Relaxed structures from a DFT study of Co substituting for Al at the (101)[010] symmetric tilt grain boundary in θ-CuAl2

They can include metastable forms and reference structures, such as a clean host or a free molecule. Learned potentials proposed many of the starting structures, and made any amorphous part.

A periodic cell (111 Al, 1 Co and 56 Cu atoms, net moment 0.3 μB), relaxed in r2SCAN with the first 28 atoms held:
168
Lattice="9.0021 -3.8423 0 6.0014 7.6847 0 0 0 26.5595" pbc="T T T"
Cu 6.043 -1.487 0
Al 4.078 0.1 0
Al 10.079 0.101 0
Al 1.006 0.968 0
Al 7.007 0.969 0
Cu 3.042 2.355 0
Cu 9.043 2.356 0
Al 7.079 3.943 0
Al 13.08 3.943 0
Al 4.006 4.811 0
Al 10.007 4.811 0
Cu 6.042 6.198 0
Al 8.067 -1.391 1.569
Al 5.066 2.451 1.569
Al 11.068 2.452 1.569
Al 8.067 6.294 1.569
Cu 8.968 -3.787 1.955
Cu 5.968 0.055 1.955
Cu 11.969 0.055 1.955
Cu 8.968 3.897 1.955
Cu 8.968 -3.787 24.604
Cu 5.968 0.055 24.604
Cu 11.969 0.055 24.604
Cu 8.968 3.897 24.604
Al 8.067 -1.391 24.991
Al 5.066 2.451 24.991
Al 11.068 2.452 24.991
Al 8.067 6.294 24.991
Al 2.098 1.589 2.372
Al 8.102 1.588 2.369
Al 5.099 5.43 2.368
Al 11.1 5.432 2.366
Al 3.967 0.081 3.508
Al 9.968 0.082 3.513
Al 6.968 3.921 3.506
Al 12.967 3.925 3.508
Cu 8.997 -2.25 3.814
Cu 6.001 1.589 3.813
Cu 12.001 1.59 3.815
Cu 9.001 5.43 3.814
Al 6.959 -0.755 4.182
Al 3.958 3.083 4.178
Al 9.955 3.083 4.178
Al 6.954 6.928 4.176
Al 2.042 1.591 5.363
Al 8.052 1.586 5.38
Al 5.045 5.432 5.366
Al 11.048 5.434 5.371
Cu 2.997 -0.762 5.7
Cu 9.005 -0.754 5.712
Cu 6.009 3.083 5.703
Cu 11.996 3.086 5.702
Al 8.045 -3.093 6.041
Al 5.054 0.737 6.035
Al 8.058 4.578 6.046
Al 11.043 0.748 6.051
Al 3.959 3.092 7.224
Al 6.956 6.936 7.226
Al 6.966 -0.751 7.252
Al 9.959 3.082 7.257
Cu 3.011 0.749 7.567
Cu 9.007 0.735 7.613
Cu 6.01 4.587 7.576
Cu 12.008 4.586 7.581
Al 3.963 -1.603 7.912
Al 9.972 -1.599 7.925
Al 6.967 2.238 7.92
Al 12.965 2.242 7.902
Al 8.069 -3.097 9.093
Al 5.057 0.736 9.086
Al 11.065 0.748 9.141
Al 8.049 4.58 9.118
Cu 3.006 2.26 9.446
Cu 6.029 -1.608 9.465
Cu 9.011 2.219 9.497
Cu 6.011 6.087 9.452
Al 2.019 -0.07 9.75
Al 5.038 3.749 9.762
Al 11.028 3.754 9.782
Al 8.156 -0.19 9.864
Al 3.892 -1.59 10.91
Al 6.905 2.204 10.905
Al 12.908 2.244 10.91
Al 10.138 -1.628 11.26
Cu 6.046 -0.092 11.317
Cu 3.071 3.801 11.346
Cu 9.023 3.775 11.339
Cu 6.021 7.605 11.309
Al 3.939 1.307 11.602
Al 6.968 -2.481 11.695
Al 6.923 5.234 11.708
Al 9.918 1.334 11.773
Cu 8.953 -2.413 13.286
Al 5.09 -1.084 13.283
Al 7.947 -0.149 13.294
Al 1.949 -0.039 13.295
Cu 5.943 1.421 13.284
Cu 11.94 1.453 13.286
Co 2.638 2.296 13.285
Al 14.014 2.825 13.283
Al 7.898 2.928 13.282
Al 4.847 3.676 13.286
Al 10.901 3.704 13.298
Cu 8.956 5.352 13.284
Al 9.917 1.328 14.799
Al 6.962 -2.49 14.874
Al 6.922 5.23 14.863
Al 3.939 1.304 14.966
Cu 3.072 3.799 15.224
Cu 9.017 3.774 15.231
Al 10.134 -1.626 15.309
Cu 6.045 -0.09 15.253
Cu 6.018 7.603 15.261
Al 3.89 -1.587 15.653
Al 6.906 2.207 15.66
Al 12.907 2.246 15.653
Al 8.158 -0.19 16.698
Al 2.019 -0.072 16.811
Al 5.04 3.747 16.801
Al 11.027 3.755 16.778
Cu 6.028 -1.608 17.1
Cu 9.011 2.217 17.069
Cu 3.005 2.259 17.12
Cu 6.009 6.087 17.116
Al 11.062 0.746 17.428
Al 8.042 4.577 17.449
Al 8.064 -3.099 17.473
Al 5.052 0.737 17.481
Al 9.973 -1.599 18.641
Al 6.968 2.24 18.647
Al 3.963 -1.603 18.654
Al 12.965 2.242 18.666
Cu 3.007 0.746 18.995
Cu 9.004 0.734 18.951
Cu 6.007 4.586 18.988
Cu 12.005 4.586 18.982
Al 6.966 -0.753 19.314
Al 3.958 3.091 19.341
Al 9.959 3.081 19.306
Al 6.956 6.935 19.337
Al 8.042 -3.094 20.521
Al 5.045 0.741 20.528
Al 11.04 0.748 20.513
Al 8.054 4.579 20.515
Cu 2.996 -0.761 20.865
Cu 9.005 -0.753 20.853
Cu 6.008 3.084 20.862
Cu 11.995 3.088 20.862
Al 2.04 1.59 21.196
Al 8.05 1.588 21.182
Al 5.039 5.429 21.196
Al 11.046 5.433 21.192
Al 6.963 -0.753 22.382
Al 3.96 3.085 22.383
Al 9.961 3.085 22.387
Al 6.957 6.929 22.387
Cu 8.997 -2.25 22.747
Cu 6.001 1.589 22.748
Cu 11.999 1.589 22.746
Cu 8.999 5.43 22.747
Al 3.965 0.081 23.058
Al 9.965 0.083 23.054
Al 6.965 3.922 23.059
Al 12.966 3.923 23.057
Al 2.096 1.588 24.192
Al 8.101 1.586 24.193
Al 5.097 5.43 24.194
Al 11.102 5.427 24.196

A periodic cell (111 Al, 1 Co and 56 Cu atoms, net moment 0.5 μB), relaxed in r2SCAN with the first 28 atoms held:
168
Lattice="9.0021 -3.8423 0 6.0014 7.6847 0 0 0 26.5595" pbc="T T T"
Cu 6.043 -1.487 0
Al 4.078 0.1 0
Al 10.079 0.101 0
Al 1.006 0.968 0
Al 7.007 0.969 0
Cu 3.042 2.355 0
Cu 9.043 2.356 0
Al 7.079 3.943 0
Al 13.08 3.943 0
Al 4.006 4.811 0
Al 10.007 4.811 0
Cu 6.042 6.198 0
Al 8.067 -1.391 1.569
Al 5.066 2.451 1.569
Al 11.068 2.452 1.569
Al 8.067 6.294 1.569
Cu 8.968 -3.787 1.955
Cu 5.968 0.055 1.955
Cu 11.969 0.055 1.955
Cu 8.968 3.897 1.955
Cu 8.968 -3.787 24.604
Cu 5.968 0.055 24.604
Cu 11.969 0.055 24.604
Cu 8.968 3.897 24.604
Al 8.067 -1.391 24.991
Al 5.066 2.451 24.991
Al 11.068 2.452 24.991
Al 8.067 6.294 24.991
Al 2.095 1.59 2.37
Al 8.1 1.586 2.372
Al 5.098 5.429 2.369
Al 11.095 5.434 2.37
Al 3.961 0.08 3.506
Al 9.965 0.074 3.517
Al 6.966 3.916 3.509
Al 12.963 3.924 3.507
Cu 8.997 -2.254 3.82
Cu 5.997 1.583 3.818
Cu 11.993 1.587 3.813
Cu 8.992 5.434 3.817
Al 6.945 -0.767 4.184
Al 3.95 3.083 4.173
Al 9.945 3.083 4.182
Al 6.947 6.927 4.181
Al 2.038 1.598 5.375
Al 8.034 1.583 5.375
Al 5.035 5.427 5.366
Al 11.036 5.425 5.379
Cu 8.986 -0.764 5.718
Cu 2.994 -0.75 5.703
Cu 5.987 3.076 5.704
Cu 11.989 3.08 5.696
Al 8.029 -3.106 6.048
Al 8.035 4.59 6.039
Al 5.045 0.735 6.052
Al 11.04 0.736 6.06
Al 9.932 3.086 7.232
Al 6.947 6.93 7.237
Al 6.95 -0.77 7.265
Al 3.941 3.096 7.257
Cu 2.999 0.756 7.587
Cu 9.001 0.753 7.588
Cu 5.996 4.589 7.57
Cu 11.985 4.551 7.605
Al 3.959 -1.598 7.908
Al 9.975 -1.572 7.944
Al 6.953 2.248 7.927
Al 12.928 2.191 7.892
Al 8.05 -3.091 9.089
Al 5.054 0.735 9.12
Al 8.02 4.612 9.089
Al 10.988 0.759 9.269
Cu 5.989 -1.623 9.483
Cu 3.032 2.241 9.497
Cu 8.956 2.259 9.473
Cu 5.96 6.092 9.461
Al 2.021 -0.096 9.752
Al 8.06 -0.1 9.784
Al 5.038 3.753 9.78
Al 10.978 3.753 9.803
Al 3.883 -1.559 10.915
Al 9.998 -1.626 10.934
Al 12.941 2.231 10.981
Al 6.923 2.287 10.973
Cu 6.06 -0.044 11.325
Cu 8.948 3.838 11.3
Cu 6.051 7.633 11.313
Co 10.587 1.955 11.411
Cu 3.093 3.737 11.42
Al 7.046 -2.365 11.695
Al 6.948 5.236 11.732
Al 3.98 1.413 11.761
Al 11.02 3.789 13.005
Al 10.326 -0.077 13.101
Al 8.643 2.285 13.121
Cu 9.073 -2.298 13.26
Al 4.963 -0.928 13.275
Al 1.986 -0.093 13.295
Cu 6.081 1.527 13.267
Cu 12.132 1.557 13.335
Al 14.136 2.899 13.304
Al 4.991 3.745 13.3
Cu 9.002 5.311 13.277
Al 7.718 -0.262 13.421
Al 6.931 -2.512 14.843
Al 3.987 1.41 14.798
Al 6.999 5.239 14.83
Al 10.301 1.651 15.139
Cu 0.095 -0.002 15.249
Cu 3.066 3.764 15.154
Cu 9.037 3.751 15.166
Cu 6.038 -0.068 15.255
Al 10.009 -1.539 15.519
Al 6.995 2.275 15.507
Al 3.909 -1.611 15.635
Al 12.986 2.272 15.655
Al 5.089 3.742 16.744
Al 2.068 -0.084 16.772
Al 8.083 -0.114 16.776
Al 11.046 3.771 16.814
Cu 3.044 2.254 17.041
Cu 6.019 -1.609 17.098
Cu 9.008 2.258 17.129
Cu 6.032 6.094 17.081
Al 5.072 0.75 17.436
Al 8.062 4.586 17.427
Al 8.072 -3.078 17.451
Al 11.103 0.712 17.539
Al 3.974 -1.597 18.645
Al 9.984 -1.598 18.642
Al 6.975 2.243 18.643
Al 13.001 2.256 18.656
Cu 9.015 0.741 18.991
Cu 3.022 0.757 18.952
Cu 6.029 4.59 18.969
Cu 12.021 4.586 18.99
Al 6.975 -0.757 19.318
Al 3.983 3.092 19.297
Al 9.97 3.089 19.344
Al 6.978 6.938 19.31
Al 8.063 -3.103 20.519
Al 5.058 0.745 20.503
Al 11.061 0.733 20.524
Al 8.056 4.594 20.514
Cu 3.013 -0.748 20.85
Cu 9.008 -0.761 20.867
Cu 6.01 3.086 20.851
Cu 12.015 3.083 20.865
Al 2.055 1.593 21.178
Al 8.05 1.586 21.192
Al 5.056 5.429 21.19
Al 11.05 5.434 21.19
Al 6.967 -0.759 22.387
Al 3.967 3.086 22.384
Al 9.965 3.089 22.384
Al 6.969 6.931 22.379
Cu 9.01 -2.256 22.75
Cu 6.006 1.591 22.743
Cu 12.006 1.589 22.748
Cu 9.005 5.436 22.743
Al 3.972 0.085 23.047
Al 6.973 3.927 23.049
Al 9.97 0.08 23.061
Al 12.972 3.924 23.058
Al 2.106 1.584 24.195
Al 8.103 1.588 24.193
Al 5.104 5.427 24.195
Al 11.103 5.429 24.192

A periodic cell (111 Al, 1 Co and 56 Cu atoms), relaxed in r2SCAN with the first 28 atoms held:
168
Lattice="9.0021 -3.8423 0 6.0014 7.6847 0 0 0 26.5595" pbc="T T T"
Cu 6.043 -1.487 0
Al 4.078 0.1 0
Al 10.079 0.101 0
Al 1.006 0.968 0
Al 7.007 0.969 0
Cu 3.042 2.355 0
Cu 9.043 2.356 0
Al 7.079 3.943 0
Al 13.08 3.943 0
Al 4.006 4.811 0
Al 10.007 4.811 0
Cu 6.042 6.198 0
Al 8.067 -1.391 1.569
Al 5.066 2.451 1.569
Al 11.068 2.452 1.569
Al 8.067 6.294 1.569
Cu 8.968 -3.787 1.955
Cu 5.968 0.055 1.955
Cu 11.969 0.055 1.955
Cu 8.968 3.897 1.955
Cu 8.968 -3.787 24.604
Cu 5.968 0.055 24.604
Cu 11.969 0.055 24.604
Cu 8.968 3.897 24.604
Al 8.067 -1.391 24.991
Al 5.066 2.451 24.991
Al 11.068 2.452 24.991
Al 8.067 6.294 24.991
Al 2.104 1.593 2.363
Al 8.106 1.595 2.366
Al 5.107 5.432 2.361
Al 11.101 5.435 2.365
Al 3.978 0.094 3.508
Al 9.977 0.093 3.498
Al 6.979 3.937 3.499
Al 12.98 3.938 3.5
Cu 9.013 -2.24 3.803
Cu 6.012 1.604 3.806
Cu 12.017 1.602 3.808
Cu 9.01 5.445 3.811
Al 6.97 -0.746 4.17
Al 3.971 3.095 4.177
Al 9.972 3.101 4.169
Al 6.979 6.948 4.175
Al 8.064 1.6 5.345
Al 2.063 1.605 5.367
Al 11.059 5.449 5.356
Al 5.067 5.454 5.353
Cu 3.024 -0.729 5.701
Cu 9.024 -0.746 5.69
Cu 6.029 3.106 5.693
Cu 12.026 3.109 5.689
Al 8.077 -3.077 6.046
Al 5.068 0.767 6.035
Al 11.071 0.758 6.02
Al 8.085 4.61 6.042
Al 6.957 -0.738 7.183
Al 3.994 3.118 7.231
Al 9.996 3.1 7.239
Al 7.007 6.964 7.234
Cu 9.046 0.776 7.548
Cu 3.04 0.783 7.603
Cu 6.046 4.641 7.551
Cu 12.037 4.617 7.57
Al 3.984 -1.572 7.903
Al 10.001 -1.57 7.909
Al 6.996 2.287 7.89
Al 13.022 2.288 7.882
Al 11.138 0.774 9.044
Al 8.084 -3.056 9.133
Al 5.052 0.795 9.087
Al 8.063 4.623 9.092
Cu 6.03 -1.582 9.465
Cu 3.019 2.315 9.487
Cu 9.033 2.264 9.478
Cu 6.071 6.159 9.46
Al 7.961 0.045 9.616
Al 11.079 3.791 9.73
Al 5.04 3.859 9.703
Al 2.023 0.026 9.814
Al 3.929 -1.539 10.929
Al 13.028 2.288 10.908
Al 6.796 2.352 10.884
Cu 5.912 -0.005 11.289
Cu 9.052 3.848 11.292
Cu 0.024 -0.003 11.364
Cu 3.198 3.812 11.363
Al 7.732 -1.671 11.578
Al 10.422 1.808 11.57
Al 6.986 5.244 11.7
Co 8.329 0.815 11.848
Al 3.829 1.401 11.776
Al 10.365 -0.586 12.847
Al 5.239 -1.207 13.27
Al 1.959 -0.141 13.298
Cu 6.007 1.403 13.282
Cu 12.073 1.5 13.321
Al 8.093 2.79 13.256
Cu 9.025 5.281 13.288
Al 5.155 6.598 13.319
Cu 8.955 -2.51 13.444
Al 4.988 3.689 13.355
Al 10.967 3.715 13.66
Al 7.937 -0.19 13.948
Al 3.897 1.325 14.778
Al 6.964 5.18 14.891
Al 6.914 -2.58 14.977
Al 10.028 1.424 14.951
Cu 3.002 3.705 15.125
Cu 5.922 -0.086 15.319
Cu 8.977 3.738 15.28
Cu 6.03 7.559 15.336
Al 9.962 -1.604 15.514
Al 3.875 -1.613 15.621
Al 6.872 2.235 15.646
Al 12.896 2.198 15.664
Al 8.024 -0.153 16.806
Al 2.017 -0.131 16.809
Al 4.998 3.721 16.777
Al 11.003 3.718 16.805
Cu 2.963 2.229 17.043
Cu 5.973 -1.633 17.143
Cu 8.969 2.211 17.14
Cu 5.971 6.037 17.141
Al 8.027 -3.128 17.516
Al 5.001 0.741 17.475
Al 11.036 0.711 17.453
Al 8.023 4.557 17.492
Al 9.947 -1.611 18.643
Al 3.928 -1.617 18.665
Al 6.928 2.214 18.671
Al 12.928 2.201 18.679
Cu 2.967 0.739 18.966
Cu 8.977 0.715 18.991
Cu 5.978 4.558 19.004
Cu 11.967 4.554 19.005
Al 3.936 3.064 19.3
Al 6.935 6.905 19.348
Al 6.926 -0.78 19.354
Al 9.927 3.06 19.353
Al 8.023 -3.118 20.53
Al 5.017 0.739 20.512
Al 11.033 0.719 20.522
Al 8.024 4.573 20.534
Cu 2.981 -0.761 20.863
Cu 8.985 -0.775 20.865
Cu 5.979 3.071 20.875
Cu 11.98 3.066 20.875
Al 2.035 1.587 21.192
Al 8.028 1.574 21.196
Al 5.028 5.415 21.21
Al 11.025 5.421 21.202
Al 6.945 -0.772 22.39
Al 3.942 3.07 22.394
Al 9.942 3.075 22.389
Al 6.948 6.921 22.388
Cu 8.991 -2.262 22.749
Cu 5.991 1.577 22.748
Cu 11.987 1.577 22.753
Cu 8.989 5.427 22.751
Al 3.954 0.077 23.058
Al 9.954 0.072 23.066
Al 6.957 3.915 23.066
Al 12.956 3.911 23.067
Al 2.095 1.585 24.196
Al 8.095 1.586 24.196
Al 5.095 5.427 24.196
Al 11.097 5.428 24.196

A periodic cell (112 Al and 56 Cu atoms), relaxed in r2SCAN with the first 28 atoms held:
168
Lattice="9.0021 -3.8423 0 6.0014 7.6847 0 0 0 26.5595" pbc="T T T"
Cu 6.043 -1.487 0
Al 4.078 0.1 0
Al 10.079 0.101 0
Al 1.006 0.968 0
Al 7.007 0.969 0
Cu 3.042 2.355 0
Cu 9.043 2.356 0
Al 7.079 3.943 0
Al 13.08 3.943 0
Al 4.006 4.811 0
Al 10.007 4.811 0
Cu 6.042 6.198 0
Al 8.067 -1.391 1.569
Al 5.066 2.451 1.569
Al 11.068 2.452 1.569
Al 8.067 6.294 1.569
Cu 8.968 -3.787 1.955
Cu 5.968 0.055 1.955
Cu 11.969 0.055 1.955
Cu 8.968 3.897 1.955
Cu 8.968 -3.787 24.604
Cu 5.968 0.055 24.604
Cu 11.969 0.055 24.604
Cu 8.968 3.897 24.604
Al 8.067 -1.391 24.991
Al 5.066 2.451 24.991
Al 11.068 2.452 24.991
Al 8.067 6.294 24.991
Al 2.099 1.589 2.369
Al 8.101 1.589 2.369
Al 5.1 5.431 2.369
Al 11.101 5.431 2.368
Al 3.967 0.081 3.509
Al 9.968 0.081 3.509
Al 6.967 3.923 3.509
Al 12.969 3.923 3.509
Cu 9.002 -2.254 3.815
Cu 6.001 1.589 3.815
Cu 12.002 1.589 3.814
Cu 9.002 5.431 3.815
Al 6.958 -0.758 4.177
Al 3.957 3.084 4.177
Al 9.958 3.084 4.177
Al 6.958 6.927 4.177
Al 2.046 1.589 5.371
Al 8.048 1.588 5.37
Al 5.047 5.431 5.37
Al 11.049 5.431 5.37
Cu 3.001 -0.759 5.704
Cu 9.003 -0.76 5.704
Cu 6.002 3.083 5.704
Cu 12.003 3.083 5.704
Al 8.052 -3.103 6.044
Al 5.052 0.74 6.044
Al 11.054 0.74 6.044
Al 8.052 4.582 6.043
Al 6.96 -0.755 7.241
Al 3.959 3.088 7.241
Al 9.96 3.088 7.241
Al 6.96 6.93 7.241
Cu 3.009 0.745 7.581
Cu 9.011 0.745 7.581
Cu 6.01 4.587 7.58
Cu 12.011 4.587 7.58
Al 3.964 -1.603 7.914
Al 9.965 -1.604 7.915
Al 6.964 2.238 7.914
Al 12.965 2.239 7.915
Al 8.055 -3.1 9.108
Al 5.054 0.743 9.108
Al 11.055 0.742 9.109
Al 8.055 4.585 9.108
Cu 6.012 -1.604 9.47
Cu 3.01 2.238 9.47
Cu 9.012 2.238 9.47
Cu 6.012 6.081 9.47
Al 2.044 -0.095 9.775
Al 8.046 -0.096 9.775
Al 5.046 3.746 9.775
Al 11.047 3.746 9.775
Al 3.911 -1.604 10.915
Al 9.912 -1.604 10.914
Al 6.912 2.237 10.914
Al 12.914 2.237 10.915
Cu 6.046 -0.071 11.329
Cu 3.046 3.771 11.329
Cu 9.048 3.771 11.329
Cu 6.047 7.614 11.329
Al 6.945 -2.465 11.716
Al 3.941 1.376 11.716
Al 9.944 1.375 11.717
Al 6.943 5.218 11.716
Cu 8.97 -2.372 13.285
Al 5.002 -0.981 13.283
Al 11.004 -0.981 13.282
Al 1.934 -0.116 13.295
Al 7.935 -0.116 13.296
Cu 5.969 1.47 13.284
Cu 11.971 1.47 13.284
Al 8.002 2.862 13.282
Al 14.003 2.864 13.283
Al 4.934 3.726 13.295
Al 10.936 3.726 13.295
Cu 8.97 5.312 13.284
Al 6.941 -2.472 14.853
Al 3.94 1.37 14.853
Al 9.941 1.369 14.852
Al 6.94 5.212 14.852
Cu 6.044 -0.071 15.242
Cu 3.043 3.771 15.241
Cu 9.044 3.771 15.241
Cu 6.044 7.614 15.241
Al 3.912 -1.603 15.649
Al 9.913 -1.602 15.649
Al 6.913 2.239 15.649
Al 12.914 2.239 15.649
Al 2.046 -0.097 16.787
Al 8.047 -0.097 16.787
Al 5.047 3.745 16.787
Al 11.048 3.745 16.787
Cu 6.012 -1.605 17.097
Cu 3.011 2.238 17.097
Cu 9.013 2.238 17.097
Cu 6.012 6.08 17.097
Al 8.052 -3.101 17.46
Al 5.051 0.742 17.46
Al 11.052 0.742 17.46
Al 8.052 4.584 17.459
Al 3.966 -1.603 18.652
Al 9.968 -1.603 18.652
Al 6.967 2.239 18.652
Al 12.968 2.239 18.652
Cu 3.008 0.743 18.983
Cu 9.009 0.743 18.983
Cu 6.009 4.585 18.983
Cu 12.01 4.585 18.983
Al 6.963 -0.757 19.325
Al 3.962 3.086 19.325
Al 9.964 3.086 19.325
Al 6.963 6.928 19.325
Al 8.05 -3.103 20.519
Al 5.049 0.739 20.519
Al 11.05 0.739 20.519
Al 8.05 4.582 20.519
Cu 3.002 -0.76 20.861
Cu 9.004 -0.76 20.861
Cu 6.003 3.082 20.861
Cu 12.005 3.082 20.861
Al 2.044 1.586 21.192
Al 8.046 1.585 21.191
Al 5.045 5.428 21.191
Al 11.046 5.428 21.192
Al 6.96 -0.759 22.384
Al 3.96 3.083 22.384
Al 9.961 3.083 22.384
Al 6.96 6.926 22.384
Cu 9.001 -2.255 22.747
Cu 6 1.587 22.747
Cu 12.001 1.587 22.747
Cu 9.001 5.429 22.747
Al 3.965 0.079 23.056
Al 9.966 0.079 23.056
Al 6.965 3.922 23.056
Al 12.967 3.922 23.056
Al 2.099 1.586 24.194
Al 8.101 1.585 24.194
Al 5.1 5.428 24.194
Al 11.101 5.428 24.194

A periodic cell (111 Al, 1 Co and 56 Cu atoms, net moment 0.7 μB), relaxed in r2SCAN with the first 28 atoms held:
168
Lattice="9.0021 -3.8423 0 6.0014 7.6847 0 0 0 26.5595" pbc="T T T"
Cu 6.043 -1.487 0
Al 4.078 0.1 0
Al 10.079 0.101 0
Al 1.006 0.968 0
Al 7.007 0.969 0
Cu 3.042 2.355 0
Cu 9.043 2.356 0
Al 7.079 3.943 0
Al 13.08 3.943 0
Al 4.006 4.811 0
Al 10.007 4.811 0
Cu 6.042 6.198 0
Al 8.067 -1.391 1.569
Al 5.066 2.451 1.569
Al 11.068 2.452 1.569
Al 8.067 6.294 1.569
Cu 8.968 -3.787 1.955
Cu 5.968 0.055 1.955
Cu 11.969 0.055 1.955
Cu 8.968 3.897 1.955
Cu 8.968 -3.787 24.604
Cu 5.968 0.055 24.604
Cu 11.969 0.055 24.604
Cu 8.968 3.897 24.604
Al 8.067 -1.391 24.991
Al 5.066 2.451 24.991
Al 11.068 2.452 24.991
Al 8.067 6.294 24.991
Al 2.094 1.594 2.365
Al 8.095 1.592 2.368
Al 5.098 5.434 2.366
Al 11.099 5.433 2.37
Al 3.962 0.092 3.507
Al 9.965 0.082 3.502
Al 6.962 3.93 3.499
Al 12.969 3.923 3.502
Cu 8.999 -2.251 3.809
Cu 5.995 1.594 3.819
Cu 12 1.592 3.808
Cu 8.995 5.443 3.81
Al 6.956 -0.758 4.169
Al 3.953 3.09 4.176
Al 9.956 3.091 4.173
Al 6.952 6.934 4.18
Al 2.044 1.605 5.37
Al 8.04 1.591 5.359
Al 5.047 5.435 5.365
Al 11.038 5.44 5.354
Cu 9 -0.76 5.697
Cu 2.991 -0.734 5.7
Cu 5.999 3.098 5.7
Cu 12.008 3.085 5.691
Al 8.05 -3.097 6.035
Al 11.056 0.734 6.029
Al 8.035 4.611 6.033
Al 5.035 0.761 6.057
Al 6.946 -0.747 7.205
Al 9.96 3.106 7.182
Al 3.968 3.097 7.272
Al 6.958 6.942 7.252
Cu 9.003 0.747 7.557
Cu 2.989 0.773 7.597
Cu 6.009 4.591 7.59
Cu 12.003 4.595 7.555
Al 3.953 -1.583 7.886
Al 9.951 -1.59 7.929
Al 6.953 2.249 7.903
Al 12.99 2.265 7.9
Al 11.106 0.756 9.022
Al 8.045 -3.109 9.101
Al 5.022 0.778 9.095
Al 8.057 4.613 9.105
Cu 5.988 -1.594 9.414
Cu 9.005 2.298 9.36
Cu 2.986 2.27 9.515
Cu 6.023 6.075 9.478
Al 8.014 -0.083 9.733
Al 2.051 -0.084 9.781
Al 5.068 3.732 9.824
Al 11.047 3.768 9.76
Al 3.914 -1.592 10.946
Al 12.945 2.271 10.908
Al 9.934 -1.55 10.998
Al 6.976 2.22 11.001
Cu 5.927 -0.044 11.243
Cu 9.016 3.772 11.311
Cu 6.094 7.632 11.307
Al 10.08 1.472 11.415
Cu 3.073 3.773 11.397
Al 7.134 -2.274 11.646
Al 6.988 5.209 11.748
Al 3.931 1.398 11.789
Co 8.242 -0.007 12.181
Al 11.073 3.788 12.84
Cu 9.079 -2.344 13.278
Al 5.226 -1.085 13.277
Al 10.373 -0.285 13.341
Al 2.003 -0.141 13.264
Cu 6.09 1.399 13.276
Cu 12.092 1.556 13.25
Al 8.409 2.347 13.295
Al 14.083 2.928 13.264
Al 4.988 3.693 13.262
Cu 9.071 5.277 13.283
Al 3.969 1.375 14.771
Al 6.974 5.213 14.802
Al 7.225 -2.2 14.918
Al 10.421 1.817 15.082
Cu 3.061 3.768 15.168
Cu 8.994 3.78 15.225
Cu 6.091 7.624 15.238
Cu 6.011 -0.042 15.289
Al 3.93 -1.605 15.606
Al 9.998 -1.622 15.637
Al 6.923 2.264 15.588
Al 13.019 2.277 15.658
Al 2.077 -0.113 16.782
Al 8.064 -0.107 16.798
Al 5.059 3.752 16.763
Al 11.056 3.783 16.828
Cu 6.018 -1.614 17.106
Cu 3.041 2.236 17.057
Cu 9.015 2.234 17.113
Cu 6.037 6.076 17.099
Al 8.06 4.577 17.449
Al 8.063 -3.119 17.48
Al 5.057 0.742 17.463
Al 11.079 0.705 17.503
Al 9.976 -1.613 18.643
Al 3.974 -1.604 18.658
Al 6.977 2.235 18.655
Al 12.983 2.226 18.669
Cu 3.013 0.742 18.97
Cu 9.012 0.731 18.993
Cu 6.024 4.577 18.981
Cu 12.015 4.577 19.001
Al 6.972 -0.766 19.325
Al 3.977 3.078 19.305
Al 9.967 3.074 19.337
Al 6.967 6.928 19.325
Al 8.049 -3.11 20.531
Al 5.056 0.734 20.508
Al 11.056 0.726 20.526
Al 8.056 4.581 20.52
Cu 3.007 -0.758 20.861
Cu 9.007 -0.771 20.866
Cu 6.006 3.079 20.861
Cu 12.004 3.071 20.871
Al 2.053 1.585 21.186
Al 8.048 1.577 21.195
Al 5.052 5.424 21.192
Al 11.045 5.423 21.2
Al 6.963 -0.764 22.388
Al 3.966 3.083 22.387
Al 9.959 3.08 22.387
Al 6.964 6.927 22.383
Cu 6.003 1.583 22.742
Cu 9.001 5.43 22.746
Cu 9.006 -2.257 22.752
Cu 12.003 1.582 22.753
Al 3.968 0.081 23.055
Al 9.964 0.078 23.062
Al 6.969 3.919 23.057
Al 12.968 3.919 23.06
Al 2.103 1.584 24.197
Al 8.099 1.587 24.197
Al 5.105 5.424 24.195
Al 11.102 5.427 24.195
